Relaxed crystal structures

ScTi2Pb (Cmcm), relaxed in r2SCAN:
{"group": "Cmcm", "cell": {"a": 4.118, "b": 19.826, "c": 4.12}, "sites": [["Sc", "4c", 0, 0.1869, 0.25], ["Ti", "4c", 0, 0.5482, 0.25], ["Ti", "4c", 0, 0.9506, 0.25], ["Pb", "4c", 0, 0.3394, 0.25]]}

ScTi2Pb (Cmcm), relaxed in PBEsol:
{"group": "Cmcm", "cell": {"a": 4.082, "b": 19.695, "c": 4.064}, "sites": [["Sc", "4c", 0, 0.1882, 0.25], ["Ti", "4c", 0, 0.5483, 0.25], ["Ti", "4c", 0, 0.9505, 0.25], ["Pb", "4c", 0, 0.34, 0.25]]}

ScTiAs2 (P4/mmm), no spin, relaxed in r2SCAN:
{"group": "P4/mmm", "cell": {"a": 3.765, "c": 5.303}, "sites": [["Sc", "1a", 0, 0, 0], ["Ti", "1d", 0.5, 0.5, 0.5], ["As", "1c", 0.5, 0.5, 0], ["As", "1b", 0, 0, 0.5]]}

ScTiP (P4/nmm), relaxed in r2SCAN:
{"group": "P4/nmm", "origin": 2, "cell": {"a": 3.748, "c": 7.101}, "sites": [["Sc", "2c", 0.25, 0.25, 0.3568], ["Ti", "2a", 0.75, 0.25, 0], ["P", "2c", 0.25, 0.25, 0.7441]]}
